Relaxed structures from a DFT study of N on Si's site in Si3N4 (P63/m)

They can include metastable forms and reference structures, such as a clean host or a free molecule. Learned potentials proposed many of the starting structures, and made any amorphous part.

A periodic cell (N97Si71, charge +1), relaxed in HSE06:
168
Lattice="0 -13.1593 0 11.3963 -6.5797 0 -3.7988 6.5797 11.6104" pbc="T T T"
N 8.619 -15.342 0.728
Si 5.386 -14.682 0.725
Si 10.014 -14.303 0.721
N 5.197 -12.956 0.727
N 1.382 -11.176 0.732
N 8.963 -11.201 0.704
Si -0.206 -10.476 0.728
Si 7.385 -10.508 0.711
N 0.008 -8.76 0.739
N 4.828 -8.754 0.717
Si 1.602 -8.087 0.735
Si 9.188 -8.099 0.725
N 1.393 -6.367 0.732
N 8.994 -6.378 0.731
Si 3.586 -3.933 0.741
N 1 -2.153 0.741
N 3.802 -2.214 0.73
Si 2.423 -1.156 0.733
N 7.61 -8.797 0.75
Si 6.238 -7.787 0.786
N 5.16 -4.707 0.776
N 10.378 -17.555 2.178
Si 7.8 -15.848 2.173
N 6.22 -15.137 2.177
N 2.412 -13.343 2.179
N 9.956 -13.344 2.179
Si 5.166 -12.007 2.176
Si 2.216 -11.616 2.186
Si 9.773 -11.613 2.176
N 6.556 -10.971 2.164
N 3.814 -10.923 2.213
Si 4.057 -9.214 2.167
N 2.472 -8.51 2.193
N 9.974 -8.546 2.201
Si 1.346 -5.413 2.178
Si 8.985 -5.418 2.174
Si 5.995 -5.107 2.239
N -0.03 -4.366 2.185
N 2.751 -4.398 2.182
N 7.575 -4.418 2.181
Si 0.185 -2.651 2.19
N 6.172 -6.916 2.377
N 8.616 -15.36 3.626
Si 5.385 -14.681 3.627
Si 10.005 -14.308 3.621
N 5.204 -12.953 3.628
N 1.375 -11.174 3.636
N 8.915 -11.091 3.622
Si -0.213 -10.474 3.632
Si 7.294 -10.437 3.625
N 0.005 -8.759 3.625
N 5 -8.68 3.628
N 7.416 -8.642 3.628
Si 1.595 -8.078 3.627
Si 9.127 -8.045 3.63
N 6.201 -7.762 3.628
N 1.377 -6.362 3.627
N 9.008 -6.345 3.63
N 5.131 -4.617 3.627
Si 3.549 -3.892 3.628
N 3.788 -2.185 3.631
N 1.001 -2.138 3.632
Si 2.418 -1.131 3.636
N 6.171 -6.917 4.879
N 3.813 -10.924 5.05
Si 5.995 -5.108 5.015
Si 5.166 -12.007 5.079
Si 2.216 -11.617 5.087
N 6.556 -10.971 5.086
Si 4.057 -9.215 5.088
N 2.472 -8.511 5.062
N -1.441 -6.764 5.062
Si 1.347 -5.413 5.077
Si 8.985 -5.418 5.086
Si -1.624 -5.033 5.067
N -0.029 -4.366 5.07
N 2.751 -4.398 5.074
N 7.575 -4.419 5.072
Si 7.8 -2.69 5.079
Si 0.186 -2.65 5.072
N -1.422 -1.966 5.06
N 6.22 -1.978 5.077
N 2.413 -0.184 5.094
N -1.018 2.183 5.086
N 8.619 -15.345 6.524
N 5.197 -12.956 6.528
N 1.382 -11.18 6.544
N 8.962 -11.198 6.537
Si -0.206 -10.477 6.538
Si 7.385 -10.506 6.537
N 0.008 -8.761 6.509
N 4.828 -8.755 6.539
N 7.61 -8.796 6.507
Si 1.601 -8.088 6.52
Si 9.188 -8.098 6.535
Si 6.237 -7.787 6.471
Si -1.384 -7.724 6.517
N 1.394 -6.368 6.523
N 8.994 -6.377 6.529
N 5.16 -4.707 6.479
Si 3.586 -3.933 6.514
N 1.001 -2.15 6.522
N 3.802 -2.214 6.533
Si 5.387 -1.523 6.529
Si 2.426 -1.155 6.541
N 6.216 -6.807 7.915
Si 6.016 -5.085 7.95
Si 5.175 -12.012 7.986
N 3.798 -10.968 7.98
N 6.576 -10.992 7.986
Si 4.007 -9.256 7.988
N 2.43 -8.543 7.974
N -1.408 -6.789 7.978
Si 1.375 -5.428 7.979
Si -1.587 -5.065 7.984
N 0.001 -4.381 7.982
N 2.784 -4.415 7.971
N 7.596 -4.39 7.969
Si 0.214 -2.666 7.981
Si 7.811 -2.675 7.982
N -1.373 -1.967 7.983
N 6.224 -1.975 7.979
N 2.403 -0.213 8.006
Si -2.418 1.153 7.984
Si 2.209 1.511 7.999
N -1.012 2.169 7.986
Si 7.39 -10.495 9.436
N 0.003 -8.782 9.429
N 4.819 -8.751 9.428
N 7.603 -8.78 9.425
Si 1.59 -8.102 9.429
Si -1.376 -7.738 9.432
Si 6.227 -7.74 9.404
N 1.402 -6.379 9.429
N -2.422 -4.617 9.437
N 5.176 -4.634 9.402
Si 3.594 -3.921 9.42
N 1.022 -2.169 9.437
N 3.806 -2.206 9.446
Si -2.207 -1.518 9.437
Si 5.392 -1.525 9.434
N -2.395 0.204 9.434
N 5.205 0.2 9.437
Si -0.206 2.663 9.444
N -2.78 4.404 9.435
Si 2.432 -1.161 9.465
N 1.376 1.946 9.462
Si 5.179 -12.007 10.887
N 3.798 -10.968 10.893
N 6.583 -10.987 10.89
Si 4.012 -9.252 10.883
N 2.424 -8.554 10.885
N -1.401 -6.79 10.888
N 6.192 -6.791 10.862
Si 1.376 -5.432 10.88
Si -1.59 -5.066 10.889
Si 6.011 -5.067 10.865
N 0 -4.387 10.894
N 2.78 -4.416 10.872
N 7.597 -4.384 10.884
Si 0.209 -2.676 10.878
Si 7.81 -2.669 10.89
N -1.367 -1.96 10.892
N 6.224 -1.971 10.889
Si -2.423 1.153 10.886
Si 2.217 1.496 10.915
N -1.015 2.165 10.894
N 2.42 -0.226 10.952

A periodic cell (N97Si71, net moment 1 μB), relaxed in HSE06:
168
Lattice="0 -13.1593 0 11.3963 -6.5797 0 -3.7988 6.5797 11.6104" pbc="T T T"
N 8.604 -15.371 0.737
Si 5.365 -14.682 0.686
N 5.208 -12.957 0.72
N 1.37 -11.189 0.732
N 8.959 -11.213 0.746
Si -0.218 -10.493 0.726
Si 7.383 -10.494 0.731
N -0.013 -8.778 0.737
N 4.803 -8.752 0.727
N 7.593 -8.781 0.732
Si 1.579 -8.107 0.724
Si 9.183 -8.106 0.729
Si 6.212 -7.745 0.721
N 1.389 -6.384 0.726
N 9.002 -6.383 0.716
N 5.151 -4.623 0.708
Si 3.568 -3.913 0.713
N 1.005 -2.187 0.75
N 3.78 -2.199 0.715
Si 2.399 -1.158 0.731
Si 9.991 -14.334 0.76
Si 7.748 -15.885 2.146
N 6.195 -15.158 2.123
N 7.564 -4.424 2.148
N 10.363 -17.571 2.176
N 2.39 -13.364 2.18
N 9.873 -13.43 2.247
Si 5.185 -12.015 2.177
Si 9.772 -11.682 2.208
Si 2.21 -11.64 2.178
N 3.805 -10.971 2.189
N 6.576 -10.982 2.186
Si 4.002 -9.249 2.183
N 2.403 -8.563 2.184
N 10.018 -8.532 2.192
N 6.173 -6.795 2.169
Si 1.359 -5.437 2.178
Si 8.964 -5.433 2.161
Si 5.974 -5.084 2.155
N -0.032 -4.414 2.189
N 2.755 -4.406 2.167
Si 0.194 -2.692 2.192
Si 5.403 -14.712 3.574
N 5.249 -12.985 3.627
N 1.373 -11.186 3.627
Si -0.215 -10.496 3.626
Si 7.384 -10.471 3.636
N -0.063 -8.779 3.642
N 7.599 -8.753 3.639
N 4.82 -8.739 3.63
Si 1.549 -8.108 3.632
Si 9.187 -8.069 3.64
Si 6.221 -7.716 3.631
N 1.393 -6.381 3.631
N 8.971 -6.337 3.639
N 5.137 -4.614 3.6
Si 3.558 -3.904 3.615
N 1.026 -2.187 3.631
N 3.806 -2.193 3.625
Si 2.42 -1.152 3.627
N 8.428 -15.445 3.715
Si 9.907 -14.366 3.734
N 8.959 -11.186 3.651
N 7.597 -2.805 4.769
N 7.552 -4.199 4.946
N 6.342 -2.142 4.972
Si 5.202 -12.022 5.074
Si 2.214 -11.636 5.08
N 3.817 -10.98 5.076
N 6.58 -10.968 5.085
Si 4.015 -9.256 5.074
N 2.425 -8.558 5.066
N -1.441 -6.787 5.121
N 6.224 -6.724 5.076
Si 1.372 -5.426 5.08
Si 8.97 -5.336 5.061
Si -1.599 -5.064 5.101
Si 5.963 -5.009 5.058
N -0.006 -4.383 5.089
N 2.775 -4.401 5.075
Si 0.219 -2.667 5.089
N -1.356 -1.93 5.083
N 2.412 -0.202 5.072
N -1.007 2.186 5.08
N 5.29 -13.007 6.499
N 1.375 -11.187 6.525
N 8.977 -11.167 6.549
Si -0.214 -10.452 6.538
Si 7.394 -10.468 6.535
N 0.037 -8.752 6.537
N 4.826 -8.735 6.517
N 7.601 -8.746 6.526
Si 1.612 -8.092 6.528
Si 9.185 -8.052 6.518
Si 6.224 -7.703 6.532
N 1.428 -6.366 6.531
N 8.95 -6.318 6.496
N 5.176 -4.603 6.533
Si 3.59 -3.901 6.525
N 1.057 -2.168 6.527
N 3.87 -2.193 6.481
Si 5.504 -1.587 6.517
Si 2.473 -1.154 6.519
Si -1.385 -7.744 6.592
N 8.724 -15.338 6.673
Si 5.207 -12.036 7.96
N 3.825 -10.985 7.952
N 6.584 -10.981 7.979
Si 4.031 -9.262 7.972
N 2.451 -8.551 7.976
N 6.18 -6.777 7.995
N -1.341 -6.745 8.026
Si 1.378 -5.415 7.979
Si 6.017 -5.05 7.993
Si -1.575 -5.043 7.999
N 0.011 -4.355 7.983
N 2.785 -4.393 7.977
N 7.599 -4.386 7.976
Si 7.868 -2.666 7.981
Si 0.223 -2.644 7.974
N 6.248 -2.008 7.998
N -1.36 -1.919 7.964
N 2.426 -0.21 7.972
Si -2.421 1.171 7.978
Si 2.22 1.517 7.968
N -0.997 2.149 7.983
Si 7.387 -10.484 9.434
N 0.006 -8.777 9.434
N 4.827 -8.767 9.434
N 7.599 -8.769 9.432
Si 1.595 -8.099 9.414
Si -1.381 -7.733 9.444
Si 6.218 -7.732 9.446
N 1.422 -6.371 9.427
N -2.421 -4.592 9.444
N 5.169 -4.619 9.445
Si 3.59 -3.91 9.435
N 1.018 -2.157 9.434
N 3.803 -2.198 9.425
Si -2.208 -1.51 9.425
Si 5.4 -1.538 9.429
Si 2.431 -1.154 9.428
N -2.405 0.208 9.426
N 5.226 0.19 9.421
N 1.383 1.962 9.422
Si -0.206 2.667 9.428
N -2.776 4.404 9.485
Si 5.18 -12.018 10.87
N 3.797 -10.98 10.871
N 6.578 -10.991 10.883
Si 4.007 -9.267 10.875
N 2.426 -8.554 10.867
N -1.41 -6.783 10.902
N 6.171 -6.799 10.915
Si 1.378 -5.425 10.879
Si -1.592 -5.062 10.89
Si 6 -5.071 10.902
N -0.001 -4.385 10.885
N 2.777 -4.403 10.887
N 7.587 -4.396 10.897
Si 0.206 -2.67 10.88
Si 7.803 -2.679 10.902
N -1.379 -1.966 10.881
N 6.214 -1.985 10.895
N 2.398 -0.212 10.883
Si -2.431 1.148 10.881
Si 2.205 1.509 10.873
N -1.023 2.159 10.875

A periodic cell (N97Si71, charge -1), relaxed in HSE06:
168
Lattice="0 -13.1593 0 11.3963 -6.5797 0 -3.7988 6.5797 11.6104" pbc="T T T"
N 8.625 -15.303 0.728
Si 5.384 -14.657 0.738
Si 10.038 -14.308 0.717
N 5.186 -12.93 0.739
N 1.395 -11.163 0.735
N 8.972 -11.208 0.723
Si -0.21 -10.489 0.733
Si 7.396 -10.466 0.737
N 0.016 -8.773 0.724
N 7.622 -8.772 0.676
N 4.843 -8.712 0.748
Si 1.6 -8.089 0.729
Si 9.198 -8.093 0.734
N 1.409 -6.37 0.723
N 9.053 -6.366 0.712
N 5.175 -4.523 0.684
Si 3.588 -3.88 0.711
N 1.028 -2.166 0.724
N 3.789 -2.161 0.73
Si 2.413 -1.126 0.729
Si 6.276 -7.673 0.758
N 6.356 -6.658 2.022
Si 6.04 -5.062 2.115
N 10.371 -17.564 2.173
Si 7.819 -15.799 2.181
N 6.237 -15.087 2.179
N 10.019 -13.378 2.172
N 2.401 -13.325 2.179
Si 5.2 -11.973 2.191
Si 9.806 -11.654 2.181
Si 2.236 -11.594 2.192
N 6.592 -10.975 2.181
N 3.835 -10.886 2.248
Si 4.043 -9.159 2.198
N 2.441 -8.513 2.196
N 10.045 -8.528 2.171
Si 1.379 -5.42 2.176
Si 8.935 -5.437 2.176
N 0.001 -4.386 2.174
N 2.775 -4.395 2.16
N 7.615 -4.325 2.177
Si 0.203 -2.664 2.175
N 8.618 -15.326 3.647
Si 5.388 -14.673 3.625
Si 10.022 -14.311 3.634
N 5.194 -12.951 3.63
N 8.964 -11.29 3.627
N 1.373 -11.177 3.636
Si -0.225 -10.493 3.621
Si 7.423 -10.427 3.635
N 0.002 -8.778 3.637
Si 1.584 -8.097 3.646
Si 9.122 -8.123 3.624
N 1.411 -6.375 3.634
N 9.044 -6.37 3.624
N 5.176 -4.552 3.577
Si 3.582 -3.894 3.604
N 1.032 -2.179 3.623
N 3.794 -2.179 3.62
Si 2.416 -1.143 3.618
N 7.66 -8.826 3.683
N 4.783 -8.574 3.804
N 5.123 -7.289 3.957
N 5.779 -6.886 5.006
Si 5.946 -5.029 5.014
Si 5.195 -12.02 5.082
Si 2.189 -11.656 5.082
N 3.791 -10.993 5.085
N 6.574 -11.005 5.079
N 2.409 -8.564 5.113
N -1.385 -6.799 5.095
Si 8.986 -5.452 5.057
Si 1.376 -5.423 5.08
Si -1.588 -5.075 5.069
N 0.001 -4.386 5.082
N 2.786 -4.413 5.065
N 7.568 -4.446 5.075
Si 0.208 -2.665 5.075
Si 7.799 -2.707 5.076
N 6.223 -1.981 5.078
N -1.341 -1.936 5.086
N 2.377 -0.212 5.078
N -1.031 2.18 5.084
Si 3.965 -9.31 5.187
N 8.61 -15.361 6.527
N 5.201 -12.966 6.535
N 1.365 -11.197 6.532
N 8.973 -11.197 6.526
Si -0.221 -10.493 6.533
Si 7.386 -10.505 6.51
N 7.59 -8.782 6.54
Si 9.191 -8.108 6.513
Si 6.178 -7.831 6.524
Si -1.391 -7.746 6.535
N 1.409 -6.377 6.537
N 8.97 -6.384 6.523
N 5.162 -4.622 6.506
Si 3.576 -3.911 6.521
N 1.031 -2.198 6.535
N 3.8 -2.201 6.519
Si 5.389 -1.529 6.531
Si 2.417 -1.167 6.524
N -0.009 -8.781 6.553
N 4.787 -8.818 6.599
Si 1.573 -8.1 6.558
N 6.171 -6.805 7.933
Si 5.181 -12.016 7.986
N 3.787 -10.989 7.998
N 6.582 -10.992 7.978
Si 3.982 -9.281 8.046
N 2.414 -8.551 8.008
N -1.422 -6.789 7.982
Si 1.376 -5.426 7.988
Si -1.594 -5.062 7.979
Si 5.999 -5.075 7.959
N -0.004 -4.392 7.987
N 2.782 -4.415 7.978
N 7.587 -4.398 7.978
Si 0.211 -2.677 7.985
Si 7.804 -2.683 7.985
N -1.372 -1.966 7.979
N 6.224 -1.976 7.981
N 2.383 -0.218 7.965
Si -2.43 1.144 7.975
Si 2.195 1.498 7.985
N -1.027 2.164 7.98
Si 7.388 -10.486 9.429
N -0.008 -8.77 9.443
N 7.601 -8.77 9.427
Si -1.387 -7.729 9.438
Si 6.222 -7.733 9.42
N 1.397 -6.368 9.444
N -2.419 -4.6 9.432
N 5.17 -4.629 9.417
Si 3.589 -3.91 9.432
N 1.022 -2.185 9.434
N 3.804 -2.199 9.406
Si -2.201 -1.519 9.433
Si 5.391 -1.522 9.438
Si 2.421 -1.158 9.425
N -2.396 0.204 9.431
N 5.219 0.202 9.434
N 1.367 1.97 9.423
Si -0.214 2.67 9.431
N -2.78 4.401 9.43
N 4.817 -8.752 9.456
Si 1.58 -8.091 9.457
N 2.392 -0.207 10.838
Si 5.185 -12.004 10.888
N 3.802 -10.961 10.883
N 6.588 -10.977 10.882
Si 4.008 -9.248 10.91
N 2.431 -8.521 10.899
N -1.419 -6.767 10.88
N 6.209 -6.782 10.867
Si 1.384 -5.41 10.896
Si 6.008 -5.058 10.881
Si -1.582 -5.04 10.888
N 0.007 -4.368 10.906
N 2.789 -4.405 10.886
N 7.598 -4.382 10.88
Si 0.234 -2.65 10.91
Si 7.811 -2.668 10.888
N -1.36 -1.956 10.89
N 6.233 -1.97 10.879
Si -2.422 1.158 10.882
Si 2.207 1.508 10.884
N -1.028 2.184 10.877

A periodic cell (N97Si71, charge +1), relaxed in DD-r2SCAN (24.8% exact exchange):
168
Lattice="0 -13.1054 0 11.3496 -6.5527 0 -3.7832 6.5527 11.5686" pbc="T T T"
N 8.581 -15.281 0.725
Si 5.363 -14.62 0.723
Si 9.971 -14.247 0.719
N 5.175 -12.901 0.725
N 8.928 -11.157 0.702
N 1.378 -11.132 0.729
Si 7.358 -10.466 0.709
Si -0.203 -10.434 0.725
N 7.579 -8.762 0.747
N 0.008 -8.725 0.736
N 4.807 -8.721 0.713
Si 1.594 -8.051 0.732
Si 9.15 -8.064 0.723
N 1.388 -6.339 0.729
N 8.957 -6.35 0.729
Si 3.573 -3.917 0.738
N 3.786 -2.204 0.727
N 0.994 -2.147 0.738
Si 2.411 -1.153 0.731
Si 6.211 -7.758 0.781
N 5.141 -4.687 0.772
N 10.337 -17.483 2.17
Si 7.765 -15.783 2.166
N 6.192 -15.074 2.169
N 2.401 -13.291 2.171
N 9.916 -13.293 2.171
Si 5.147 -11.956 2.168
Si 2.207 -11.572 2.178
Si 9.734 -11.569 2.168
N 3.798 -10.879 2.204
N 6.532 -10.926 2.156
Si 4.037 -9.177 2.158
N 2.459 -8.475 2.185
N 9.931 -8.51 2.193
Si 1.343 -5.389 2.17
Si 8.949 -5.394 2.166
Si 5.971 -5.087 2.231
N 2.742 -4.379 2.174
N 7.544 -4.399 2.173
N -0.03 -4.349 2.177
Si 0.182 -2.64 2.182
N 6.148 -6.888 2.364
N 8.579 -15.298 3.612
Si 5.361 -14.618 3.614
Si 9.963 -14.252 3.608
N 5.182 -12.898 3.614
N 1.371 -11.13 3.623
N 8.882 -11.048 3.609
Si -0.209 -10.432 3.619
Si 7.269 -10.398 3.611
N 0.005 -8.723 3.612
N 4.974 -8.643 3.615
N 7.389 -8.61 3.615
Si 1.587 -8.043 3.614
Si 9.09 -8.009 3.617
N 6.175 -7.733 3.615
N 1.371 -6.333 3.614
N 8.969 -6.317 3.617
N 5.113 -4.599 3.614
Si 3.538 -3.877 3.615
N 3.773 -2.177 3.618
N 0.995 -2.131 3.618
Si 2.406 -1.129 3.622
N 6.147 -6.888 4.866
N 3.798 -10.879 5.032
N 2.459 -8.476 5.044
N -1.435 -6.74 5.044
Si 5.971 -5.087 4.998
Si -1.615 -5.016 5.049
N -1.418 -1.957 5.041
Si 5.147 -11.956 5.061
Si 2.207 -11.572 5.068
N 6.531 -10.926 5.067
Si 4.037 -9.177 5.071
Si 1.343 -5.39 5.058
Si 8.949 -5.394 5.068
N 2.742 -4.379 5.056
N 7.544 -4.4 5.054
N -0.029 -4.348 5.052
Si 7.765 -2.678 5.06
Si 0.183 -2.639 5.054
N 6.192 -1.969 5.059
N 2.402 -0.186 5.075
N -1.012 2.174 5.068
Si 6.21 -7.758 6.45
N 8.581 -15.284 6.5
N 5.176 -12.901 6.504
N 8.928 -11.153 6.513
N 1.379 -11.136 6.52
Si 7.357 -10.465 6.514
Si -0.203 -10.435 6.514
N 7.579 -8.76 6.484
N 0.007 -8.726 6.486
N 4.806 -8.721 6.516
Si 1.593 -8.052 6.497
Si 9.15 -8.063 6.511
Si -1.38 -7.696 6.494
N 1.388 -6.34 6.499
N 8.957 -6.349 6.505
N 5.141 -4.688 6.456
Si 3.574 -3.917 6.491
N 3.787 -2.204 6.51
N 0.995 -2.144 6.499
Si 5.364 -1.515 6.506
Si 2.414 -1.152 6.517
N 2.418 -8.507 7.945
N -1.402 -6.763 7.949
N 6.19 -6.782 7.888
Si 1.371 -5.404 7.95
Si 5.992 -5.067 7.921
N 2.774 -4.396 7.943
N 7.565 -4.373 7.941
Si 5.155 -11.961 7.957
N 3.783 -10.924 7.952
N 6.551 -10.946 7.957
Si 3.988 -9.218 7.96
Si -1.58 -5.047 7.955
N 0.001 -4.364 7.953
Si 0.21 -2.655 7.952
Si 7.776 -2.664 7.953
N -1.369 -1.958 7.954
N 6.196 -1.966 7.95
N 2.393 -0.214 7.977
Si -2.406 1.15 7.955
Si 2.201 1.502 7.97
N -1.006 2.161 7.957
Si 7.363 -10.453 9.402
N 0.003 -8.746 9.395
N 4.797 -8.718 9.394
N 7.572 -8.745 9.391
Si 1.582 -8.066 9.395
Si -1.372 -7.708 9.397
Si 6.2 -7.71 9.37
N 1.396 -6.351 9.395
N -2.411 -4.599 9.402
N 5.156 -4.617 9.369
Si 3.581 -3.906 9.387
N 1.015 -2.162 9.403
N 3.79 -2.197 9.412
Si -2.199 -1.51 9.403
Si 5.369 -1.516 9.4
Si 2.42 -1.159 9.43
N -2.386 0.205 9.4
N 5.184 0.201 9.403
N 1.373 1.937 9.427
Si -0.203 2.651 9.409
N -2.771 4.384 9.401
Si 5.16 -11.956 10.847
Si 3.993 -9.214 10.844
N 2.412 -8.518 10.845
N -1.396 -6.765 10.849
N 6.167 -6.766 10.823
Si 1.372 -5.408 10.84
Si -1.583 -5.048 10.85
Si 5.987 -5.05 10.826
N 2.771 -4.397 10.834
N 7.566 -4.366 10.844
Si 0.205 -2.665 10.838
N 6.196 -1.962 10.85
Si -2.411 1.15 10.847
N 3.782 -10.924 10.854
N 6.558 -10.941 10.851
N 0 -4.37 10.854
Si 7.775 -2.658 10.851
N -1.363 -1.951 10.852
N 2.41 -0.228 10.912
Si 2.208 1.487 10.875
N -1.009 2.157 10.854

A periodic cell (N97Si71, net moment 1 μB), relaxed in DD-r2SCAN (24.8% exact exchange):
168
Lattice="0 -13.1054 0 11.3496 -6.5527 0 -3.7832 6.5527 11.5686" pbc="T T T"
N 8.565 -15.309 0.734
Si 5.341 -14.619 0.684
N 5.185 -12.901 0.718
N 8.922 -11.168 0.743
N 1.365 -11.144 0.729
Si -0.216 -10.45 0.723
Si 7.353 -10.451 0.729
N -0.015 -8.742 0.734
N 4.78 -8.718 0.724
N 7.56 -8.744 0.729
Si 1.569 -8.071 0.722
Si 9.143 -8.07 0.727
Si 6.183 -7.715 0.718
N 1.381 -6.355 0.724
N 8.963 -6.354 0.714
N 5.131 -4.605 0.706
Si 3.555 -3.897 0.711
N 0.997 -2.179 0.746
N 3.763 -2.189 0.713
Si 2.386 -1.155 0.728
Si 9.947 -14.277 0.757
Si 7.712 -15.82 2.137
N 6.166 -15.095 2.115
Si 5.948 -5.066 2.148
N 7.531 -4.405 2.141
N 10.321 -17.497 2.168
N 9.832 -13.376 2.238
N 2.379 -13.312 2.172
Si 5.164 -11.963 2.169
Si 2.2 -11.595 2.17
Si 9.731 -11.635 2.2
N 3.787 -10.926 2.181
N 6.549 -10.935 2.178
Si 3.981 -9.211 2.175
N 2.389 -8.526 2.176
N 9.974 -8.496 2.184
N 6.147 -6.77 2.162
Si 1.354 -5.413 2.17
Si 8.927 -5.409 2.154
N -0.033 -4.395 2.181
N 2.744 -4.386 2.159
Si 0.189 -2.679 2.183
Si 5.378 -14.648 3.559
N 5.226 -12.929 3.613
N 1.368 -11.142 3.614
N 8.923 -11.141 3.638
Si -0.213 -10.453 3.613
Si 7.355 -10.428 3.623
N -0.063 -8.742 3.628
N 4.796 -8.705 3.617
N 7.566 -8.718 3.626
Si 1.541 -8.072 3.619
Si 9.147 -8.033 3.627
Si 6.192 -7.687 3.618
N 1.386 -6.353 3.618
N 8.933 -6.308 3.626
N 5.117 -4.596 3.589
Si 3.545 -3.888 3.602
N 1.018 -2.179 3.618
N 3.789 -2.184 3.611
Si 2.406 -1.149 3.613
N 8.394 -15.383 3.698
Si 9.867 -14.307 3.72
N 7.559 -2.797 4.745
N 7.519 -4.186 4.934
N 2.411 -8.522 5.048
Si 8.936 -5.313 5.043
Si 5.935 -4.994 5.042
N 6.312 -2.128 4.954
Si 5.181 -11.97 5.055
Si 2.204 -11.591 5.062
N 3.799 -10.935 5.058
N 6.553 -10.922 5.067
Si 3.993 -9.218 5.056
N -1.435 -6.76 5.102
N 6.196 -6.7 5.058
Si 1.366 -5.402 5.063
Si -1.593 -5.045 5.082
N -0.008 -4.364 5.07
N 2.764 -4.381 5.057
Si 0.214 -2.655 5.07
N -1.355 -1.921 5.065
N 2.401 -0.203 5.054
N -1.003 2.179 5.061
N 5.266 -12.951 6.476
N 1.37 -11.143 6.502
N 8.941 -11.123 6.525
Si -0.212 -10.41 6.514
Si 7.365 -10.425 6.512
N 0.034 -8.716 6.514
N 4.803 -8.701 6.494
N 7.568 -8.711 6.503
Si 1.601 -8.057 6.504
Si 9.145 -8.017 6.495
Si 6.195 -7.674 6.509
N 1.42 -6.337 6.507
N 8.912 -6.29 6.472
N 5.155 -4.586 6.51
Si 3.576 -3.886 6.502
N 1.049 -2.16 6.504
N 3.852 -2.184 6.458
Si 5.479 -1.577 6.496
Si 2.459 -1.151 6.495
N 8.679 -15.273 6.646
Si -1.386 -7.715 6.567
Si 5.186 -11.984 7.932
N 3.807 -10.94 7.924
Si 4.009 -9.224 7.944
N 2.436 -8.515 7.947
N 2.774 -4.373 7.949
N 7.566 -4.369 7.95
Si 7.831 -2.655 7.95
Si 0.218 -2.633 7.945
N -1.359 -1.911 7.935
N 2.414 -0.211 7.944
Si -2.411 1.169 7.949
Si 2.21 1.508 7.939
N 6.558 -10.934 7.95
N 6.153 -6.752 7.966
N -1.338 -6.72 7.997
Si 1.372 -5.39 7.951
Si -1.569 -5.026 7.97
Si 5.992 -5.032 7.965
N 0.009 -4.337 7.954
N 6.217 -1.999 7.97
N -0.993 2.142 7.954
Si 7.358 -10.441 9.4
N 0.004 -8.741 9.401
N 4.803 -8.732 9.4
N 7.566 -8.733 9.398
Si 1.585 -8.063 9.38
Si -1.379 -7.703 9.41
Si 6.189 -7.702 9.412
N 1.414 -6.342 9.394
N -2.411 -4.575 9.41
N 5.148 -4.601 9.412
Si 3.576 -3.894 9.402
N 3.786 -2.189 9.392
N 1.01 -2.15 9.401
Si -2.202 -1.501 9.392
Si 5.376 -1.529 9.395
Si 2.417 -1.151 9.394
N -2.396 0.209 9.392
N 5.202 0.192 9.387
N 1.377 1.953 9.388
Si -0.205 2.656 9.394
N -2.769 4.385 9.45
Si 5.159 -11.966 10.831
N 3.78 -10.934 10.832
N 6.551 -10.945 10.844
Si 3.986 -9.229 10.835
N 2.413 -8.518 10.828
Si 1.372 -5.4 10.84
N -0.003 -4.367 10.846
N 2.766 -4.383 10.848
Si 0.201 -2.658 10.841
N -1.377 -1.957 10.842
N 2.386 -0.213 10.844
Si -2.421 1.146 10.842
Si 2.195 1.5 10.834
N -1.019 2.152 10.836
N -1.406 -6.757 10.862
N 6.145 -6.773 10.875
Si 5.974 -5.053 10.863
Si -1.586 -5.043 10.851
N 7.555 -4.378 10.858
Si 7.767 -2.668 10.862
N 6.185 -1.976 10.856
